Relaxed surfaces of Pt4Zn5Mg3O16 (Cm)

Miller indices refer to the conventional cell with roughly a = 12.2 Å, b = 12.0 Å, c = 8.5 Å, beta = 90.0°. A slab's termination, or an adsorbate's site, needn't be the most stable one. Unless it was free, the lattice is the bulk crystal's, which may come from another functional.

A (001) slab (12 Mg, 64 O, 16 Pt and 20 Zn atoms), relaxed in r2SCAN with the first 56 atoms held:
112
Lattice="8.5446 0 0 -0.1684 8.543 0 0 0 31.303" pbc="T T F"
O 1.148 1.208 12.464
O 3.039 3.124 12.526
O 5.313 5.443 12.526
O 7.191 7.371 12.464
O 5.192 0.953 12.554
Pt 3.187 1.095 12.557
Pt 1.007 3.242 12.556
O 7.526 3.333 12.554
O 0.833 5.251 12.582
Pt 7.344 5.335 12.557
Pt 5.154 7.472 12.556
O 3.142 7.607 12.582
Zn 8.535 0.009 13.877
Zn 4.17 4.29 13.859
O 3.259 1.018 14.552
O 0.944 3.321 14.55
O 7.423 5.264 14.552
O 5.074 7.534 14.55
O 7.35 1.171 14.711
Mg 0.932 5.39 14.717
O 1.003 7.394 14.698
Mg 3.006 7.504 14.717
Zn 5.345 1.056 14.765
O 5.341 3.141 14.835
Zn 7.425 3.178 14.765
O 2.983 5.453 14.794
Zn 2.094 2.163 15.652
Zn 6.255 6.406 15.652
Mg 7.435 1.088 16.716
Mg 0.886 7.509 16.696
O 5.374 1.216 16.836
O 7.267 3.146 16.836
Pt 5.259 3.222 16.847
O 1.043 5.444 16.774
Pt 3.056 5.382 16.816
O 2.954 7.393 16.774
O 0.973 1.047 16.882
O 3.21 3.335 16.865
O 5.105 5.268 16.865
O 7.348 7.549 16.882
Zn 4.234 0.017 17.828
Zn 8.442 4.31 17.828
O 7.554 0.971 18.826
O 0.767 7.626 18.819
Pt 1.032 1.11 18.872
Mg 3.144 3.269 18.921
O 5.168 3.31 18.884
O 3.138 5.301 18.858
Mg 5.17 5.335 18.921
Pt 7.287 7.489 18.872
O 3.046 1.187 19.001
O 1.073 3.126 19.001
O 7.25 5.475 19.001
O 5.272 7.409 19.001
Zn 6.341 2.161 19.87
Zn 1.976 6.44 19.87
Zn 2.105 2.175 7.994
O 5.364 1.214 8.203
O 1.079 5.415 8.205
Mg 7.31 1.041 8.334
O 7.302 3.053 8.275
Mg 0.868 7.358 8.334
O 2.879 7.39 8.276
O 0.89 0.937 8.351
Pt 5.347 3.209 8.39
O 3.302 3.397 8.431
O 5.102 5.232 8.425
Pt 3.074 5.437 8.39
O 7.432 7.609 8.427
Zn 8.377 4.353 9.18
Zn 4.158 8.491 9.179
O 7.549 0.966 10.397
Pt 1.027 1.079 10.413
O 5.196 3.309 10.422
O 3.176 5.29 10.427
Mg 5.235 5.368 10.402
Pt 7.309 7.485 10.391
O 0.786 7.597 10.398
O 3.049 1.175 10.473
O 1.086 3.102 10.472
Mg 3.183 3.276 10.512
O 7.29 5.468 10.496
O 5.293 7.424 10.494
Zn 6.36 2.147 11.456
Zn 1.99 6.431 11.452
O 1.149 1.225 20.936
O 7.174 7.37 20.937
O 5.195 0.974 21.047
Pt 3.18 1.1 21.04
O 3 3.101 21.025
Pt 0.995 3.247 21.043
O 7.505 3.33 21.047
Pt 7.339 5.342 21.04
O 5.335 5.483 21.025
Pt 5.149 7.484 21.043
O 0.832 5.266 21.067
O 3.127 7.608 21.067
O 3.353 1.109 23.038
O 1.064 3.382 23.031
O 7.333 5.169 23.038
O 5.015 7.412 23.031
Zn 8.467 0.075 23.123
Mg 0.967 5.447 23.146
Mg 2.949 7.468 23.146
Zn 5.311 1.239 23.194
Zn 7.243 3.208 23.194
Zn 3.153 3.376 23.168
Zn 5.062 5.323 23.168
O 1.016 7.381 23.346
O 7.193 1.325 23.442
O 5.139 3.338 23.42
O 3.048 5.389 23.39

A (001) slab (12 Mg, 64 O, 16 Pt and 20 Zn atoms), relaxed in r2SCAN with the first 56 atoms held:
112
Lattice="8.5446 0 0 -0.1684 8.543 0 0 0 30.2587" pbc="T T F"
O 1.148 1.208 11.419
O 7.191 7.371 11.419
O 5.192 0.953 11.51
Pt 3.187 1.095 11.513
O 3.039 3.124 11.481
Pt 1.007 3.242 11.512
O 7.526 3.333 11.51
O 0.833 5.251 11.537
Pt 7.344 5.335 11.513
O 5.313 5.443 11.481
Pt 5.154 7.472 11.512
O 3.142 7.607 11.537
Zn 8.535 0.009 12.832
Zn 4.17 4.29 12.815
O 3.259 1.018 13.507
O 0.944 3.321 13.506
O 7.423 5.264 13.507
O 5.074 7.534 13.506
Zn 5.345 1.056 13.72
O 7.35 1.171 13.667
Zn 7.425 3.178 13.72
Mg 0.932 5.39 13.673
O 2.983 5.453 13.75
O 1.003 7.394 13.654
Mg 3.006 7.504 13.673
O 5.341 3.141 13.791
Zn 2.094 2.163 14.607
Zn 6.255 6.406 14.607
Mg 7.435 1.088 15.671
O 1.043 5.444 15.729
O 2.954 7.393 15.729
Mg 0.886 7.509 15.652
O 0.973 1.047 15.838
O 5.374 1.216 15.791
O 7.267 3.146 15.791
Pt 5.259 3.222 15.803
O 3.21 3.335 15.821
O 5.105 5.268 15.821
Pt 3.056 5.382 15.772
O 7.348 7.549 15.838
Zn 4.234 0.017 16.783
Zn 8.442 4.31 16.783
O 7.554 0.971 17.782
Pt 1.032 1.11 17.827
O 5.168 3.31 17.84
O 3.138 5.301 17.814
Pt 7.287 7.489 17.827
O 0.767 7.626 17.775
Mg 3.144 3.269 17.877
Mg 5.17 5.335 17.877
O 3.046 1.187 17.956
O 1.073 3.126 17.956
O 7.25 5.475 17.956
O 5.272 7.409 17.956
Zn 6.341 2.161 18.826
Zn 1.976 6.44 18.826
Mg 7.425 1.098 7.254
O 5.434 1.229 7.253
O 7.255 3.086 7.253
O 1.092 5.487 7.256
O 2.912 7.343 7.256
Mg 0.921 7.474 7.256
O 0.917 0.965 7.387
Pt 5.288 3.193 7.419
O 3.287 3.382 7.394
O 5.06 5.19 7.394
Pt 3.058 5.379 7.421
O 7.429 7.607 7.387
Zn 4.258 0.015 8.075
Zn 8.445 4.285 8.075
O 7.559 0.967 9.331
Pt 1.034 1.087 9.331
Pt 7.31 7.487 9.331
O 0.786 7.607 9.332
Mg 3.109 3.199 9.365
O 5.173 3.305 9.381
O 3.173 5.267 9.383
Mg 5.239 5.371 9.365
O 3.055 1.144 9.47
O 1.056 3.108 9.468
O 7.292 5.466 9.47
O 5.289 7.425 9.468
Zn 6.378 2.125 10.364
Zn 1.968 6.449 10.363
O 1.143 1.234 19.929
O 2.994 3.171 19.923
O 5.265 5.487 19.923
O 7.165 7.376 19.929
O 5.238 0.968 20.022
Pt 3.203 1.102 19.997
Pt 0.993 3.248 19.996
O 7.511 3.287 20.022
O 0.853 5.265 20.027
Pt 7.338 5.319 19.997
Pt 5.148 7.487 19.996
O 3.129 7.586 20.027
Zn 3.796 4.656 20.855
Zn 8.433 0.109 21.806
O 1.069 3.357 22.043
O 5.041 7.408 22.043
O 3.404 1.069 22.053
Zn 5.364 1.053 22.141
Zn 7.429 3.159 22.141
O 7.374 5.119 22.053
Mg 0.922 5.5 22.085
Mg 2.895 7.513 22.085
O 2.907 5.527 22.285
O 0.957 7.439 22.252
O 7.184 1.334 22.423
O 4.87 3.603 22.397
Zn 2.974 3 22.489
Zn 5.436 5.51 22.489

A (021) slab (18 Mg, 96 O, 24 Pt and 30 Zn atoms), relaxed in r2SCAN with the first 62 atoms held:
168
Lattice="12.0366 0 0 -5.871 10.5303 0 0 0 28.9423" pbc="T T F"
Pt 6.849 3.061 12.001
Mg -2.172 8.369 11.974
Mg 0.777 3.124 12.05
Zn 3.782 8.337 12.074
Zn -2.169 4.828 12.619
Zn 0.899 10.102 12.595
Zn 3.625 4.94 12.777
Zn -5.31 10.209 12.766
O 2.21 3.852 13.25
O 0.742 1.499 13.305
O 6.786 1.494 13.273
O -0.636 3.904 13.33
O 5.456 3.883 13.325
O 8.186 3.88 13.276
O 0.807 6.619 13.339
O 3.875 6.717 13.257
O -2.156 6.752 13.292
O -0.76 9.141 13.289
O -3.567 9.178 13.326
O 5.21 9.196 13.328
O 3.826 1.308 13.379
O 9.813 1.328 13.391
O 6.926 6.539 13.377
O 2.433 9.232 13.376
Mg 0.883 4.819 14.4
Mg 2.401 7.442 14.412
Pt -3.691 7.483 14.443
Pt -0.638 7.467 14.415
Pt -2.148 10.125 14.437
Pt -0.736 2.246 14.469
Pt 5.285 2.204 14.48
Mg 8.317 2.206 14.499
Mg 2.249 2.262 14.471
Pt 6.835 4.843 14.485
Zn 5.259 7.473 14.502
Pt 3.848 10.127 14.487
O 5.16 0.503 15.543
O -2.18 8.377 15.491
O 2.361 0.508 15.576
O 11.158 0.541 15.604
O 3.822 2.939 15.625
O 9.801 2.991 15.646
O 0.72 3.11 15.56
O 6.746 3.117 15.562
O 5.485 5.75 15.643
O -0.53 5.84 15.623
O 8.243 5.792 15.573
O 0.828 8.17 15.627
O 6.887 8.214 15.596
O 3.777 8.446 15.586
O 8.346 0.547 15.66
O 2.228 5.787 15.676
Zn -2.127 4.812 16.228
Zn -5.101 10.079 16.228
Zn 0.95 10.068 16.228
Zn 3.873 4.802 16.26
Mg 9.755 1.364 16.864
Pt 0.868 6.586 16.892
Mg 6.833 6.648 16.941
Zn 3.672 1.332 16.964
Zn 0.789 3.096 17.485
Zn 3.886 8.353 17.509
Mg 0.899 10.11 7.344
Zn -2.182 4.764 7.371
O 8.182 0.351 8.28
Zn 3.723 1.338 8.342
Zn 9.773 1.29 8.27
O 9.816 3.152 8.28
O -0.836 5.734 8.316
Zn 6.807 6.629 8.305
O 0.834 8.486 8.338
O 5.348 0.353 8.37
O 8.475 5.704 8.377
Zn 0.823 6.608 8.417
O 2.141 0.433 8.486
O 6.776 3.095 8.545
O 3.822 3.209 8.504
O 2.424 5.643 8.522
O 5.235 5.617 8.494
O -2.088 8.328 8.543
O 6.84 8.449 8.483
O 11.4 0.373 8.56
O 0.845 3.023 8.593
O 3.948 8.304 8.573
Mg 6.859 1.338 9.532
Mg 8.338 3.891 9.532
Mg -3.658 9.237 9.469
Pt 0.776 1.305 9.614
Zn -0.766 3.889 9.645
Pt 5.334 3.944 9.562
Pt 2.291 3.951 9.596
Pt -2.19 6.61 9.57
Pt 3.843 6.591 9.583
Pt -0.632 9.241 9.576
Pt 5.405 9.207 9.605
Mg 2.405 9.253 9.596
O -2.252 4.874 10.649
O 0.866 10.126 10.648
O 2.193 2.254 10.723
O 0.8 4.722 10.71
O 3.797 4.849 10.663
O -0.764 7.541 10.7
O 2.438 7.519 10.692
O 5.284 7.5 10.697
O -5.15 10.1 10.705
O -0.605 2.208 10.78
O 8.23 2.248 10.805
O 5.441 2.291 10.76
O 6.829 4.665 10.758
O -3.542 7.517 10.756
O -2.089 9.984 10.751
O 3.92 9.958 10.756
Zn 3.824 1.29 11.362
Zn 9.86 1.261 11.413
Zn 0.905 6.539 11.399
Zn 6.921 6.566 11.359
Zn 6.649 3.203 17.592
Zn -2.326 8.486 17.655
O 0.804 5.001 18.147
O -3.749 7.389 18.126
O -0.846 2.111 18.165
O 5.095 2.23 18.198
O 8.339 2.183 18.19
O -2.196 4.843 18.247
O 6.777 5.032 18.184
O -0.538 7.423 18.189
O 2.224 7.409 18.155
O 5.409 7.439 18.24
O 0.912 10.083 18.239
O -2.11 10.273 18.227
O 3.92 10.251 18.184
O 2.348 2.257 18.264
O 3.806 4.875 18.268
O -5.116 10.136 18.265
Pt 8.235 0.47 19.301
Pt 11.322 0.479 19.337
Pt 9.778 3.121 19.308
Pt 5.34 5.781 19.344
Mg 6.975 8.334 19.264
Mg 2.278 0.492 19.428
Pt 3.764 3.121 19.355
Pt -0.713 5.733 19.354
Mg 2.301 5.74 19.363
Pt 0.85 8.37 19.353
Zn 5.15 0.444 19.525
Mg 8.322 5.784 19.455
O 9.752 1.365 20.321
O 6.761 1.187 20.403
O 3.726 1.513 20.449
O -0.821 4.031 20.371
O 8.424 4.016 20.416
O 0.768 6.639 20.364
O 6.743 6.649 20.393
O 2.302 9.305 20.373
O 0.709 1.23 20.466
Zn 6.889 3.023 20.52
Zn 0.805 3.063 20.546
O 5.23 4.053 20.516
O -2.145 6.445 20.501
Zn 3.921 8.356 20.527
O -0.499 9.248 20.486
O 2.4 4.077 20.614
O 3.843 6.495 20.608
O 5.517 9.398 20.554
Zn -2.039 8.254 20.717
O -3.672 9.283 20.656
Mg 3.84 4.857 21.587
Pt -5.091 9.42 21.918

A (110) slab (12 Mg, 64 O, 16 Pt and 20 Zn atoms), relaxed in r2SCAN with the first 58 atoms held:
112
Lattice="8.4915 0 0 -0.014 8.5446 0 0 0 31.4152" pbc="T T F"
Zn 0.935 2.174 11.433
Zn 5.201 6.445 11.46
O 6.331 1.236 12.424
O 4.348 3.172 12.412
O 2.076 5.499 12.419
O 0.056 7.446 12.397
Mg 4.275 1.122 12.475
Pt 6.37 3.249 12.486
Mg 8.471 5.366 12.537
Pt 2.104 7.53 12.527
O 2.139 1.019 12.61
O 8.412 3.334 12.57
O 6.415 5.298 12.601
O 4.098 7.612 12.6
Zn 7.385 0.092 13.56
Zn 3.409 4.358 13.574
O 4.104 1.133 14.543
O 6.415 3.403 14.533
O 2.097 7.711 14.529
Pt 2.11 1.193 14.619
Mg 8.471 3.341 14.603
O 8.431 5.365 14.561
Pt 6.393 5.452 14.646
O 0.062 1.269 14.746
O 2.076 3.225 14.737
O 4.381 5.531 14.724
O 6.379 7.46 14.722
Zn 4.307 7.615 14.687
Zn 5.201 2.285 15.703
Zn 0.922 6.539 15.712
O 2.014 1.334 16.654
O 0.056 3.242 16.685
O 6.379 5.567 16.653
O 4.251 7.539 16.694
O 6.432 1.166 16.821
Pt 8.422 1.228 16.762
Pt 2.104 3.373 16.766
O 4.098 3.448 16.847
Zn 4.307 5.535 16.808
Mg 6.255 7.628 16.78
O 2.097 5.378 16.908
O 8.365 7.75 16.9
Zn 3.427 0.179 17.854
Zn 7.371 4.428 17.853
O 8.366 1.131 18.788
O 2.125 3.497 18.798
Mg 6.242 1.247 18.902
Mg 4.26 3.363 18.903
O 4.09 5.432 18.874
Pt 2.096 5.509 18.932
O 6.418 7.71 18.862
Pt 8.408 7.652 18.925
O 4.244 1.361 19.014
O 6.317 3.315 19.018
O 0.048 5.637 19.006
O 2 7.545 19.033
Zn 0.921 2.342 19.976
Zn 5.187 6.614 20.003
Zn 4.678 1.349 7.83
O 4.34 8.002 7.93
O 6.182 5.501 8.121
O 1.934 1.211 8.225
O 0.102 3.121 8.239
O 4.102 3.119 8.195
Zn 4.354 5.271 8.247
O 6.484 0.989 8.33
Pt 8.435 1.128 8.303
Pt 2.107 3.174 8.288
Mg 6.235 7.437 8.31
O 2.344 5.187 8.372
O 8.313 7.668 8.372
Zn 7.281 4.364 9.168
Zn 3.164 8.526 9.351
O 8.376 0.955 10.257
O 2.185 3.345 10.259
O 4.124 5.262 10.33
Mg 6.238 1.072 10.383
O 4.236 1.188 10.437
Mg 4.324 3.199 10.357
Pt 2.138 5.34 10.366
O 0.068 5.477 10.427
Pt 8.4 7.474 10.362
O 6.418 7.566 10.373
O 6.351 3.148 10.471
O 2.007 7.359 10.484
O 6.271 1.473 20.957
O 4.334 3.402 21.008
Pt 6.353 3.46 21.034
O 2.093 5.68 20.955
O 0.069 7.596 20.956
Mg 4.24 1.328 21.056
O 8.4 3.492 21.106
Mg 0.049 5.493 21.072
Pt 2.097 7.688 21.062
O 4.117 7.783 21.094
O 2.114 1.168 21.164
O 6.46 5.493 21.167
Zn 7.137 0.732 22.416
Zn 3.428 4.413 22.407
O 6.393 3.67 23.044
O 4.033 1.122 23.1
Pt 2.056 1.417 23.122
O 8.372 5.517 23.119
Pt 6.346 5.674 23.129
O 1.971 7.895 23.072
Mg 0.02 3.485 23.152
Zn 4.279 7.768 23.153
O 2.041 3.363 23.273
O 0.055 1.5 23.45
O 4.388 5.851 23.354
Zn 0.139 7.408 23.434
O 6.627 7.671 23.433
